Relaxed point defects in CdCu2O4 (I41/a)

Each is one defect in a periodic cell, named by the atoms that it adds and removes. Nearby atoms may have rearranged, and its site needn't be the most stable one. Unless it was free, the lattice is the bulk crystal's, which may come from another functional.

Cu in place of one O atom (Cd12Cu25O47, charge +1), relaxed in r2SCAN:
84
Lattice="-2.824 8.4719 -4.6774 2.824 8.4719 4.6774 8.4719 -2.824 -4.6774" pbc="T T T"
O 6.453 5.528 -7.737
Cu 4.263 7.109 -7.025
O 3.634 5.513 -6.358
Cd 5.652 4.257 -5.903
O 6.78 11.508 -5.797
O 6.909 0.639 -5.405
O 4.412 2.298 -5.414
O 1.25 6.269 -5.37
O 6.866 6.283 -5.388
O -1.259 7.825 -5.384
O 4.329 7.734 -5.31
Cd 5.407 9.635 -5.257
Cu 8.369 11.214 -4.841
Cu 2.836 2.859 -4.651
Cu 2.84 5.661 -4.692
Cu 2.777 8.459 -4.65
O 4.414 5.021 -4.002
O 1.218 9.112 -3.997
O 6.94 3.431 -3.941
O 6.93 8.942 -3.871
O 4.365 10.855 -3.826
Cd 5.661 1.446 -3.531
Cd -0.029 7.057 -3.536
Cd 5.638 12.794 -3.49
Cd 5.677 6.977 -3.437
O 7.528 11.456 -3.214
O 9.322 8.291 -3.061
O 7.76 0.32 -3.013
O 3.66 2.644 -3.044
O 2.052 5.829 -3.04
O 7.711 5.81 -3.045
O 3.641 8.382 -3.021
O 2.017 11.487 -3.039
O 3.618 13.989 -3.035
Cu 9.049 1.893 -2.72
Cu 4.263 4.223 -2.361
Cu 1.394 9.905 -2.363
Cu 4.241 -1.39 -2.328
Cu 7.111 4.235 -2.31
Cu 1.438 4.268 -2.302
Cu -1.416 9.926 -2.348
Cu 7.058 9.898 -2.329
Cu 4.2 9.958 -2.248
O -0.868 5.857 -1.726
O 0.752 8.337 -1.697
O 0.819 13.922 -1.735
O 4.864 0.174 -1.63
O 6.51 2.645 -1.595
O 0.817 2.683 -1.631
O 4.872 5.797 -1.649
O 6.472 8.333 -1.579
O -0.862 11.522 -1.628
O 4.825 11.529 -1.565
Cd 2.819 1.408 -1.177
Cd 2.849 7.101 -1.208
Cd 8.507 7.073 -1.192
Cd 2.824 12.735 -1.143
O 4.096 3.407 -0.742
O 1.626 5.11 -0.653
O 7.278 5.065 -0.681
O 1.583 10.699 -0.729
O 4.081 9.108 -0.649
Cu 0.024 5.753 -0.054
Cu 0.024 2.883 -0.015
Cu 5.652 2.857 0.012
Cu 5.687 5.679 -0.012
Cu -0.013 8.491 -0.049
Cu 5.668 8.502 0.042
Cu 0.015 11.284 -0.01
O 1.583 7.892 0.59
O 1.477 13.523 0.636
O 1.607 2.275 0.696
O 4.103 6.314 0.65
O 9.758 6.339 0.669
O 7.255 7.898 0.723
O 4.081 11.928 0.748
Cd 2.996 4.232 1.071
Cd 2.825 9.889 1.189
O 4.853 8.659 1.671
Cu 1.38 7.012 2.154
Cu 4.233 7.067 2.315
Cu 1.384 12.734 2.289
O 2.016 8.569 3.021
Cu 2.832 8.475 4.651

Cu in place of one O atom (Cd12Cu25O47, charge +3), loosely relaxed in r2SCAN:
84
Lattice="-2.824 8.4719 -4.6774 2.824 8.4719 4.6774 8.4719 -2.824 -4.6774" pbc="T T T"
O 6.462 5.507 -7.748
Cu 4.272 7.116 -7.019
O 3.647 5.537 -6.333
Cd 5.634 4.259 -5.895
O 6.837 11.399 -5.908
O 6.899 0.619 -5.412
O 4.415 2.308 -5.444
O 1.26 6.274 -5.367
O 6.878 6.276 -5.414
O -1.266 7.828 -5.393
O 4.334 7.762 -5.316
Cd 5.286 9.71 -5.191
Cu 2.853 2.868 -4.651
Cu 2.847 5.672 -4.675
Cu 2.765 8.465 -4.65
O 4.427 5.039 -4.001
O 1.209 9.111 -3.985
O 6.921 3.395 -3.928
O 1.276 3.47 -3.924
O 6.894 8.967 -3.918
O 4.331 10.954 -3.766
Cd 5.646 1.434 -3.523
Cd -0.004 7.063 -3.542
Cd 5.666 7.001 -3.441
Cd 5.629 12.836 -3.437
O 7.518 11.466 -3.259
O 3.684 2.647 -3.059
O 7.69 5.801 -3.057
O 9.286 8.317 -3.067
O 7.769 0.304 -3.042
O 2.052 5.823 -3.021
O 3.641 8.415 -3.031
O 1.989 11.486 -3.028
O 3.62 14.006 -3.041
Cu 9.259 1.567 -2.589
Cu 4.288 4.222 -2.375
Cu -1.409 9.907 -2.38
Cu 7.039 9.915 -2.363
Cu 9.852 9.911 -2.369
Cu 4.238 -1.379 -2.326
Cu 7.113 4.229 -2.307
Cu 1.444 4.256 -2.293
Cu 1.394 9.901 -2.349
Cu 4.185 9.985 -2.231
O 0.806 2.663 -1.657
O -0.838 5.844 -1.68
O 4.882 5.799 -1.655
O 0.787 8.32 -1.667
O -0.819 11.504 -1.689
O 0.875 13.908 -1.74
O 4.855 0.182 -1.628
O 6.517 2.655 -1.567
O 6.458 8.356 -1.594
O 4.818 11.547 -1.539
Cd 2.823 1.402 -1.194
Cd 2.868 7.105 -1.23
Cd 8.466 7.096 -1.175
Cd 2.837 12.742 -1.134
O 4.088 3.388 -0.771
O 7.29 5.066 -0.687
O 4.06 9.111 -0.651
O 1.569 10.698 -0.711
O 1.583 5.092 -0.622
Cu -0.068 14.017 -0.182
Cu 0.008 2.838 -0.048
Cu 5.631 2.882 0.027
Cu -0.005 5.708 -0.016
Cu 5.699 5.695 -0.022
Cu -0.027 8.486 -0.046
Cu 5.652 8.519 0.034
Cu -0.009 11.295 -0.021
O 4.115 6.344 0.634
O 1.543 7.833 0.607
O 1.597 2.265 0.668
O 9.759 6.326 0.684
O 7.238 7.913 0.724
O 1.496 13.569 0.674
Cd 3.079 4.283 0.998
Cd 2.825 9.916 1.163
O 4.831 8.671 1.662
Cu 1.371 7.044 2.194
Cu 4.244 7.071 2.31
O 1.966 8.58 3.031
Cu 2.821 8.449 4.651

Cu in place of one O atom (Cd12Cu25O47, charge +2, atomic moments summing to 0.9 μB), relaxed in r2SCAN:
84
Lattice="-2.824 8.4719 -4.6774 2.824 8.4719 4.6774 8.4719 -2.824 -4.6774" pbc="T T T"
O 6.457 5.51 -7.741
Cu 4.263 7.105 -7.02
O 3.639 5.522 -6.336
Cd 5.649 4.259 -5.892
O 6.816 11.437 -5.882
O 6.899 0.619 -5.411
O 4.415 2.308 -5.435
O 1.256 6.274 -5.364
O 6.87 6.286 -5.402
O -1.266 7.827 -5.387
O 4.328 7.748 -5.314
Cd 5.326 9.684 -5.232
Cu 2.847 2.866 -4.65
Cu 2.842 5.667 -4.675
Cu 2.768 8.464 -4.649
O 4.421 5.033 -3.999
O 1.211 9.112 -3.991
O 6.932 3.416 -3.929
O 1.27 3.47 -3.924
O 6.899 8.962 -3.902
O 4.354 10.909 -3.792
Cd 5.655 1.438 -3.529
Cd -0.017 7.061 -3.534
Cd 5.627 12.819 -3.453
Cd 5.669 6.995 -3.438
O 7.517 11.467 -3.249
O 3.677 2.644 -3.055
O 7.698 5.808 -3.05
O 9.294 8.311 -3.069
O 7.759 0.295 -3.031
O 2.049 5.828 -3.021
O 3.64 8.401 -3.025
O 2.015 11.485 -3.032
O 3.616 14.001 -3.034
Cu 9.233 1.652 -2.654
Cu 4.283 4.22 -2.37
Cu -1.415 9.913 -2.369
Cu 1.39 9.907 -2.358
Cu 7.043 9.915 -2.355
Cu 9.852 9.911 -2.375
Cu 4.237 -1.381 -2.325
Cu 7.113 4.234 -2.305
Cu 1.442 4.261 -2.292
Cu 4.187 9.975 -2.237
O -0.843 5.84 -1.683
O 4.879 5.797 -1.651
O 0.761 8.335 -1.686
O -0.856 11.521 -1.67
O 0.859 13.914 -1.738
O 4.857 0.181 -1.628
O 6.521 2.648 -1.58
O 0.809 2.669 -1.65
O 6.464 8.354 -1.588
O 4.817 11.541 -1.548
Cd 2.821 1.404 -1.188
Cd 2.853 7.108 -1.218
Cd 8.481 7.081 -1.186
Cd 2.832 12.741 -1.13
O 4.101 3.387 -0.763
O 7.284 5.064 -0.68
O 1.567 10.709 -0.724
O 1.607 5.095 -0.621
O 4.067 9.114 -0.649
Cu -0.083 14.029 -0.18
Cu 0.009 2.845 -0.038
Cu 5.65 2.868 0.02
Cu 0.016 5.723 -0.007
Cu 5.694 5.691 -0.015
Cu -0.02 8.494 -0.049
Cu 5.658 8.516 0.039
Cu -0.008 11.297 -0.021
O 4.111 6.338 0.64
O 1.572 7.886 0.591
O 1.6 2.269 0.677
O 9.751 6.322 0.68
O 7.243 7.907 0.724
O 1.486 13.557 0.663
Cd 3.077 4.262 1.019
Cd 2.816 9.903 1.175
O 4.839 8.669 1.667
Cu 1.372 7.025 2.152
Cu 4.238 7.072 2.313
O 1.983 8.567 3.029
Cu 2.821 8.454 4.654

Cd in place of one O atom (Cd13Cu24O47, charge +2, atomic moments summing to 1.9 μB), loosely relaxed in r2SCAN:
84
Lattice="-2.824 8.4719 -4.6774 2.824 8.4719 4.6774 8.4719 -2.824 -4.6774" pbc="T T T"
O 6.443 5.558 -7.735
Cu 4.217 7.046 -7.024
Cu 1.411 7.081 -7
Cu 7.036 7.146 -7.045
O 3.623 5.471 -6.323
Cd 5.651 4.258 -5.886
O 6.766 11.62 -5.584
O 6.868 0.628 -5.46
O 4.417 2.286 -5.386
O 1.254 6.268 -5.362
O 6.839 6.366 -5.397
O -1.275 7.857 -5.383
O 4.317 7.745 -5.336
Cd 5.455 9.614 -5.256
Cu 8.388 11.223 -4.783
Cu 2.834 5.652 -4.665
Cu 8.397 5.73 -4.707
Cu 2.766 8.456 -4.655
Cu 2.909 11.278 -4.677
Cu 2.845 2.86 -4.643
O 4.42 5.023 -3.991
O 1.202 9.089 -3.987
O 7.06 3.415 -3.933
O 1.275 3.487 -3.934
O 6.953 8.951 -3.852
O 4.427 10.815 -3.816
Cd -0.043 7.064 -3.56
Cd 5.647 1.447 -3.547
Cd 5.656 12.751 -3.483
Cd 5.63 7.008 -3.426
O 7.616 0.187 -3.093
O 9.32 8.265 -3.09
O 7.608 11.445 -3.131
Cd 9.076 1.854 -2.962
O 3.667 2.644 -3.039
O 2.045 5.834 -3.014
O 7.641 5.856 -3.039
O 3.631 8.371 -3.025
O 2.104 11.43 -3.037
O 3.625 13.982 -3.026
Cu 4.299 4.21 -2.362
Cu 1.4 9.881 -2.359
Cu 1.462 4.257 -2.288
Cu 7.119 4.253 -2.314
Cu 9.817 4.311 -2.306
Cu 7.073 9.892 -2.299
Cu 4.203 9.937 -2.237
O -0.917 5.85 -1.794
O 0.823 2.671 -1.659
O 0.722 8.343 -1.669
O -0.868 11.574 -1.653
O 0.756 13.949 -1.737
O 4.842 0.179 -1.626
O 6.608 2.617 -1.615
O 4.885 5.785 -1.638
O 6.429 8.341 -1.571
O 4.83 11.507 -1.555
Cd 2.823 1.412 -1.173
Cd 2.886 7.089 -1.216
Cd 8.453 7.096 -1.173
Cd 2.844 12.736 -1.153
O 4.178 3.351 -0.759
O 7.275 5.058 -0.673
O 1.581 10.681 -0.73
O 1.689 5.053 -0.622
O 4.034 9.089 -0.638
Cu 0.157 6.113 -0.309
Cu -0.053 2.8 -0.087
Cu -0.003 0.042 -0.023
Cu 5.7 5.684 -0.002
Cu 0.017 11.297 -0.022
Cu 5.635 8.506 0.055
O 1.338 7.546 0.593
O 1.513 13.492 0.593
O 1.558 2.343 0.689
O 4.114 6.332 0.658
O 9.709 6.264 0.683
O 7.223 7.901 0.729
Cd 3.194 4.223 1.044
Cd 2.85 9.942 1.164
O 4.827 8.676 1.678
Cu 1.377 12.716 2.245
Cu 4.219 7.085 2.323
O 2.032 8.739 3.014

Cd in place of one O atom (Cd13Cu24O47, charge +4), loosely relaxed in r2SCAN:
84
Lattice="-2.824 8.4719 -4.6774 2.824 8.4719 4.6774 8.4719 -2.824 -4.6774" pbc="T T T"
O 6.455 5.544 -7.749
Cu 4.213 7.044 -7.036
Cu 1.41 7.066 -7.005
O 3.623 5.475 -6.322
Cd 5.619 4.266 -5.894
O 6.85 0.576 -5.458
O 6.788 11.625 -5.524
O 4.42 2.271 -5.38
O 1.25 6.247 -5.372
O 6.854 6.352 -5.41
O -1.267 7.848 -5.388
O 4.323 7.757 -5.352
Cd 5.45 9.628 -5.257
Cu 8.405 -0.06 -4.772
Cu 8.412 11.214 -4.753
Cu 2.829 5.645 -4.669
Cu 8.391 5.71 -4.697
Cu 2.768 8.447 -4.66
Cu 2.917 11.27 -4.683
Cu 2.849 2.844 -4.642
O 7.022 3.423 -3.97
O 4.414 5.025 -3.99
O 1.205 9.066 -3.973
O 1.28 3.479 -3.939
O 6.957 8.958 -3.862
O 4.43 10.817 -3.811
Cd -0.022 7.062 -3.568
Cd 5.628 1.423 -3.535
Cd 5.657 12.742 -3.462
Cd 5.62 7.013 -3.433
O 7.599 0.18 -3.11
O 9.317 8.245 -3.091
O 7.64 11.436 -3.1
Cd 9.165 1.736 -2.969
O 3.667 2.638 -3.04
O 2.034 5.823 -3.023
O 7.622 5.854 -3.044
O 3.639 8.365 -3.036
O 2.119 11.392 -3.034
O 3.635 13.967 -3.042
Cu 4.296 4.201 -2.365
Cu -1.431 9.957 -2.376
Cu 7.125 4.245 -2.33
Cu 9.784 4.249 -2.262
Cu 1.445 4.251 -2.299
Cu 1.409 9.852 -2.342
Cu 7.074 9.883 -2.295
Cu 4.206 9.926 -2.238
O -0.888 5.794 -1.753
O 0.822 2.656 -1.662
O -0.853 11.553 -1.657
O 0.758 13.938 -1.723
O 4.829 0.165 -1.623
O 6.626 2.612 -1.626
O 4.882 5.775 -1.644
O 0.756 8.304 -1.636
O 6.425 8.333 -1.578
O 4.831 11.492 -1.55
Cd 2.829 1.398 -1.175
Cd 2.904 7.08 -1.235
Cd 8.431 7.076 -1.163
Cd 2.849 12.722 -1.156
O 4.178 3.331 -0.765
O 7.271 5.032 -0.687
O 1.584 10.663 -0.719
O 1.61 5.085 -0.642
O 4.028 9.072 -0.642
Cu 0.105 6.093 -0.276
Cu 5.7 5.676 -0.014
Cu 0.018 11.284 -0.024
Cu 5.631 8.492 0.051
O 1.237 7.396 0.632
O 1.529 13.499 0.637
O 1.553 2.347 0.688
O 9.714 6.24 0.676
O 4.113 6.324 0.653
O 7.217 7.887 0.727
Cd 3.258 4.22 1.044
Cd 2.873 9.948 1.158
O 4.821 8.664 1.673
Cu 4.227 7.07 2.322
Cu 1.381 12.668 2.27
O 2.03 8.671 2.981
Cu 2.821 8.482 4.64

Cd in place of one O atom (Cd13Cu24O47, charge +3, atomic moments summing to 0.9 μB), loosely relaxed in r2SCAN:
84
Lattice="-2.824 8.4719 -4.6774 2.824 8.4719 4.6774 8.4719 -2.824 -4.6774" pbc="T T T"
O 6.454 5.541 -7.741
Cu 4.214 7.042 -7.034
Cu 1.409 7.064 -7.006
O 3.619 5.47 -6.326
Cd 5.624 4.264 -5.894
O 6.854 0.581 -5.457
O 6.779 11.605 -5.513
O 4.425 2.267 -5.379
O 1.248 6.25 -5.372
O 6.857 6.358 -5.405
O -1.268 7.847 -5.386
O 4.319 7.746 -5.349
Cd 5.448 9.616 -5.253
Cu 8.411 -0.052 -4.769
Cu 8.412 11.21 -4.753
Cu 2.828 5.644 -4.671
Cu 8.398 5.706 -4.694
Cu 2.765 8.446 -4.66
Cu 2.911 11.271 -4.683
Cu 2.853 2.845 -4.643
O 7.032 3.426 -3.977
O 4.415 5.023 -3.991
O 1.202 9.072 -3.98
O 1.284 3.477 -3.939
O 6.957 8.952 -3.858
O 4.425 10.815 -3.815
Cd -0.028 7.06 -3.567
Cd 5.633 1.423 -3.537
Cd 5.661 12.736 -3.475
Cd 5.619 7.012 -3.433
O 7.607 0.184 -3.104
O 9.318 8.236 -3.093
O 7.646 11.433 -3.099
Cd 9.15 1.774 -2.96
O 3.671 2.636 -3.04
O 2.035 5.826 -3.024
O 7.623 5.858 -3.044
O 3.635 8.365 -3.035
O 2.114 11.398 -3.034
O 3.632 13.965 -3.041
Cu 4.294 4.203 -2.365
Cu -1.431 9.958 -2.373
Cu 7.124 4.248 -2.335
Cu 1.449 4.251 -2.301
Cu 1.405 9.854 -2.349
Cu 7.077 9.88 -2.295
Cu 9.802 4.259 -2.242
Cu 4.203 9.927 -2.239
O -0.892 5.786 -1.764
O 0.82 2.661 -1.663
O -0.854 11.556 -1.656
O 0.761 13.94 -1.721
O 4.832 0.164 -1.626
O 6.616 2.617 -1.63
O 4.876 5.778 -1.642
O 0.753 8.307 -1.641
O 6.426 8.33 -1.577
O 4.836 11.492 -1.554
Cd 2.825 1.4 -1.175
Cd 2.896 7.081 -1.229
Cd 8.441 7.072 -1.167
Cd 2.85 12.721 -1.155
O 4.171 3.34 -0.762
O 7.268 5.034 -0.69
O 1.583 10.66 -0.722
O 1.614 5.077 -0.644
O 4.029 9.073 -0.642
Cu 0.112 6.104 -0.303
Cu 5.697 5.675 -0.013
Cu 0.017 11.281 -0.023
Cu 5.633 8.491 0.05
O 1.226 7.363 0.63
O 1.537 13.487 0.63
O 1.556 2.348 0.69
O 9.713 6.244 0.678
O 4.109 6.322 0.656
O 7.219 7.884 0.724
Cd 3.241 4.22 1.052
Cd 2.871 9.94 1.163
O 4.826 8.663 1.673
Cu 4.223 7.073 2.324
Cu 1.384 12.66 2.262
O 2.031 8.709 2.996
Cu 2.824 8.493 4.646

Cd in place of one Cu atom (Cd13Cu23O48, charge -1), relaxed in r2SCAN:
84
Lattice="-2.824 8.4719 -4.6774 2.824 8.4719 4.6774 8.4719 -2.824 -4.6774" pbc="T T T"
O 6.606 5.393 -7.494
Cu 4.166 7.097 -6.985
Cu 7.086 7.048 -6.948
O 3.659 5.479 -6.29
Cd 5.686 4.224 -5.805
Cd 5.65 9.906 -5.849
O 6.886 0.616 -5.374
O 4.41 2.227 -5.381
O 1.309 6.247 -5.369
O -0.975 7.755 -5.442
O 6.942 12.021 -5.378
O 6.926 6.377 -5.275
O 4.433 7.874 -5.347
Cu 8.46 -0.003 -4.665
Cu 2.864 5.628 -4.658
Cu 2.843 8.476 -4.678
Cu 8.452 8.505 -4.696
O 6.916 3.417 -3.98
O 4.443 5.012 -3.97
O 1.269 9.095 -3.988
O 6.886 9.142 -4.001
O 4.415 10.702 -3.987
Cd 5.643 1.4 -3.524
Cd 0.054 7.035 -3.499
Cd 5.647 7.077 -3.487
Cd 5.635 12.732 -3.497
O 7.659 0.178 -3.024
O 3.618 2.642 -3.037
O 9.288 2.609 -3.017
O 2.047 5.778 -3.018
O 7.674 5.793 -3.034
O 3.62 8.313 -3.032
O 9.227 8.332 -3.049
O 2.042 11.468 -3.035
O 7.696 11.487 -3.047
O 3.587 13.958 -3.026
Cu 7.059 9.916 -2.355
Cu 1.415 4.198 -2.329
Cu 4.239 4.218 -2.337
Cu 7.056 4.224 -2.339
Cu 1.417 9.892 -2.345
Cu 4.235 9.897 -2.346
O 4.888 0.158 -1.657
O 4.856 5.802 -1.652
O 6.428 8.336 -1.665
O -0.813 11.507 -1.667
O 0.816 13.938 -1.659
O 0.778 2.627 -1.636
O 6.433 2.648 -1.648
O -0.751 5.783 -1.634
O 0.802 8.322 -1.65
O 4.857 11.472 -1.646
Cd 2.84 1.383 -1.186
Cd 2.828 7.038 -1.196
Cd 8.422 7.08 -1.183
Cd 2.832 12.715 -1.159
O 4.06 3.413 -0.696
O 1.59 4.972 -0.682
O 7.207 5.02 -0.695
O 4.033 9.102 -0.713
O 1.56 10.698 -0.704
Cu 5.649 2.821 -0.003
Cu 0.024 5.61 0.012
Cu 5.633 5.639 -0.006
Cu 0.002 8.47 -0.003
Cu 5.612 8.486 -0.025
Cu 5.65 11.293 -0.003
Cu 0.015 14.118 -0.018
O 1.55 7.738 0.592
O 1.534 2.094 0.694
O 4.043 6.242 0.664
O 7.167 7.867 0.687
O 4.065 11.887 0.698
O 1.588 13.499 0.691
O 9.45 6.36 0.76
Cd 2.79 9.891 1.122
Cd 2.826 4.209 1.166
O 4.817 8.637 1.607
Cu 4.308 7.02 2.302
Cu 1.389 7.067 2.265
Cu 7.061 7.058 2.337
Cu 1.412 12.706 2.336
O 1.87 8.723 2.811
Cd 2.826 8.47 4.674

One Cd vacancy (Cd31Cu64O128, charge -2), relaxed in r2SCAN:
223
Lattice="0 -11.2958 -9.3548 -11.2958 0 -9.3548 11.2958 0 -9.3548" pbc="T T T"
Cd 0.008 -7.127 -24.492
O 1.319 -10.708 -24.098
O -1.304 -9.044 -24.1
Cu -2.82 -11.274 -23.376
Cu 2.828 -8.479 -23.376
O 1.342 -7.705 -22.704
O -1.234 -6.229 -22.685
O -3.643 -11.121 -21.753
O 3.655 -8.631 -21.754
O 2.171 -11.213 -21.737
O -2.15 -8.544 -21.739
Cu -1.383 -7.055 -21.063
Cu 1.446 -6.999 -21.036
O -6.433 -11.111 -20.357
O 4.862 -11.122 -20.356
O -4.844 -8.634 -20.356
O 6.447 -8.642 -20.359
O -0.82 -11.19 -20.344
O 0.842 -8.563 -20.342
O -0.764 -5.472 -20.349
O 0.804 -2.965 -20.341
Cd -2.741 -9.877 -19.952
Cd 2.76 -9.877 -19.951
Cd -2.802 -4.24 -19.881
O -1.546 -7.85 -19.422
O 4.068 -7.851 -19.418
O -4.055 -6.259 -19.407
O 1.607 -6.206 -19.391
Cu -11.284 -11.287 -18.705
Cu -5.624 -11.282 -18.722
Cu 5.651 -11.293 -18.716
Cu -5.634 -8.47 -18.718
Cu 5.637 -8.475 -18.724
Cu 0.033 -8.449 -18.721
Cu -5.636 -5.649 -18.711
Cu 0.022 -5.624 -18.704
Cu 0.008 -2.799 -18.696
O -7.204 -10.672 -18.026
O -1.585 -10.684 -18.022
O 4.068 -10.677 -18.029
O 9.731 -10.676 -18.009
O -9.713 -9.081 -18.009
O -4.053 -9.088 -18.029
O 1.601 -9.084 -18.019
O 7.217 -9.091 -18.028
O -1.567 -5.023 -18.013
O 4.079 -5.029 -18.014
O -4.056 -3.434 -18.011
O 1.587 -3.415 -18
Cd -2.8 -7.067 -17.56
Cd 2.82 -7.058 -17.553
Cd -8.472 -7.072 -17.525
Cd 8.479 -7.071 -17.531
Cd -2.806 -1.393 -17.523
O -6.431 -8.304 -17.071
O -0.791 -8.311 -17.078
O 4.837 -8.305 -17.082
O -4.837 -5.814 -17.071
O 0.803 -5.796 -17.056
O 6.45 -5.813 -17.069
O -0.79 -2.645 -17.054
O 0.805 -0.175 -17.063
Cu -9.857 -9.901 -16.365
Cu -7.034 -9.89 -16.378
Cu -4.216 -9.881 -16.385
Cu -1.403 -9.886 -16.382
Cu 1.416 -9.879 -16.377
Cu 4.226 -9.885 -16.384
Cu 7.049 -9.879 -16.382
Cu 9.872 -9.854 -16.365
Cu -4.225 -4.235 -16.371
Cu -1.405 -4.227 -16.367
Cu 1.415 -4.217 -16.36
Cu 4.242 -4.233 -16.374
O -9.26 -8.322 -15.663
O -3.614 -8.3 -15.684
O 2.022 -8.295 -15.677
O 7.628 -8.29 -15.693
O -7.671 -5.813 -15.675
O -2.021 -5.81 -15.677
O 3.616 -5.806 -15.675
O 9.274 -5.822 -15.668
O -3.616 -2.654 -15.675
O 2.033 -2.644 -15.666
O 3.678 -0.181 -15.693
O -2.026 -0.137 -15.664
Cd -5.654 -7.066 -15.203
Cd -0.001 -7.058 -15.213
Cd 5.631 -7.054 -15.211
Cd -5.633 -1.402 -15.202
Cd 0.004 -1.333 -15.133
O -4.383 -10.676 -14.74
O 1.252 -10.677 -14.73
O 6.892 -10.659 -14.734
O -6.886 -9.105 -14.732
O -1.238 -9.084 -14.736
O 4.39 -9.085 -14.741
O -4.398 -5.038 -14.733
O 1.242 -5.024 -14.724
O 6.897 -5.034 -14.73
O -6.886 -3.429 -14.735
O -1.241 -3.438 -14.727
O 4.41 -3.437 -14.734
Cu 2.88 -0.024 -14.05
Cu -2.812 -11.291 -14.037
Cu 2.83 -11.294 -14.038
Cu -2.815 -8.468 -14.042
Cu 2.822 -8.464 -14.037
Cu 8.429 -8.439 -14.049
Cu -2.82 -5.653 -14.035
Cu -8.468 -5.631 -14.029
Cu 2.819 -5.633 -14.03
Cu 8.477 -5.648 -14.031
Cu -2.82 -2.827 -14.03
Cu 2.832 -2.822 -14.03
O -4.396 -7.86 -13.342
O 1.247 -7.845 -13.337
O 6.844 -7.826 -13.347
O -1.242 -6.262 -13.334
O -6.881 -6.242 -13.335
O 4.395 -6.248 -13.337
O -4.405 -2.216 -13.333
O 1.252 -2.231 -13.329
O 6.911 -2.209 -13.335
O -1.326 -0.74 -13.347
O -6.885 -0.601 -13.339
O 4.466 -0.636 -13.349
Cd -5.645 -9.888 -12.871
Cd 0.008 -9.875 -12.865
Cd 5.656 -9.866 -12.871
Cd -11.279 -4.229 -12.856
Cd -5.641 -4.229 -12.865
Cd -0.006 -4.227 -12.857
Cd 5.656 -4.231 -12.863
O -3.611 -11.123 -12.395
O 2.039 -11.117 -12.392
O -2.023 -8.636 -12.395
O 3.624 -8.627 -12.395
O -3.621 -5.492 -12.394
O 2.026 -5.47 -12.387
O 7.672 -5.47 -12.394
O -9.238 -5.411 -12.378
O -7.659 -2.966 -12.392
O -2.046 -3.041 -12.381
O 3.643 -2.992 -12.394
O 9.283 -2.983 -12.387
Cu -7.048 -7.05 -11.699
Cu -4.234 -7.066 -11.697
Cu -1.41 -7.06 -11.691
Cu 1.416 -7.05 -11.694
Cu 4.242 -7.05 -11.697
Cu 7.062 -7.054 -11.696
Cu -1.429 -1.457 -11.682
Cu -7.047 -1.392 -11.693
Cu -4.233 -1.405 -11.698
Cu 1.407 -1.407 -11.705
Cu 4.248 -1.405 -11.696
Cu 7.07 -1.405 -11.696
O -0.786 -11.121 -10.998
O 0.806 -8.63 -10.999
O -6.435 -5.472 -10.996
O -0.789 -5.491 -10.987
O 4.856 -5.475 -10.995
O -4.84 -2.987 -10.995
O 0.784 -2.989 -10.993
O 6.464 -2.985 -10.996
Cd -2.814 -9.885 -10.518
Cd 2.832 -9.868 -10.518
Cd -2.821 -4.253 -10.519
Cd -8.457 -4.206 -10.517
Cd 2.826 -4.221 -10.525
O -1.576 -7.861 -10.052
O 4.082 -7.85 -10.055
O -4.066 -6.269 -10.054
O -7.208 -2.194 -10.051
O 4.082 -2.207 -10.052
O -9.701 -0.598 -10.05
O -4.053 -0.61 -10.061
O 1.569 -0.612 -10.065
O 7.233 -0.611 -10.054
O 1.589 -6.258 -10.048
O -1.585 -2.256 -10.038
O 9.725 -2.198 -10.048
Cu 0.009 -8.467 -9.351
Cu -5.64 -5.647 -9.356
Cu -5.632 -2.818 -9.354
Cu 5.664 -2.818 -9.356
Cu -0.013 -0.017 -9.368
Cu 0.008 -5.655 -9.343
Cu -0.001 -2.839 -9.348
O 4.081 -5.038 -8.658
O -4.06 -3.441 -8.656
O 1.588 -3.442 -8.658
O -1.571 -5.047 -8.644
Cd -8.463 -1.397 -8.175
Cd -2.805 -1.412 -8.198
Cd 2.819 -1.401 -8.206
O -0.789 -8.286 -7.712
O 0.803 -5.82 -7.7
O -6.433 -2.658 -7.715
O -0.785 -2.671 -7.7
O 4.857 -2.658 -7.718
O -4.825 -0.165 -7.727
O 0.805 -0.158 -7.721
O 6.445 -0.169 -7.717
Cu -4.228 -4.239 -7.015
Cu -1.399 -4.249 -7.002
Cu 1.423 -4.24 -7.014
Cu 4.241 -4.235 -7.018
O -3.608 -2.662 -6.318
O 2.035 -2.656 -6.321
O -2.015 -0.17 -6.323
O 3.625 -0.17 -6.327
Cd -5.622 -1.415 -5.857
Cd 0.013 -1.406 -5.857
O 1.249 -5.023 -5.373
O -1.234 -3.438 -5.367
Cu -2.811 -2.824 -4.674
Cu 2.834 -2.812 -4.68
O 1.257 -2.197 -3.978
O -1.234 -0.609 -3.983
Cu -1.4 -1.403 -2.339
Cu 1.424 -1.396 -2.335
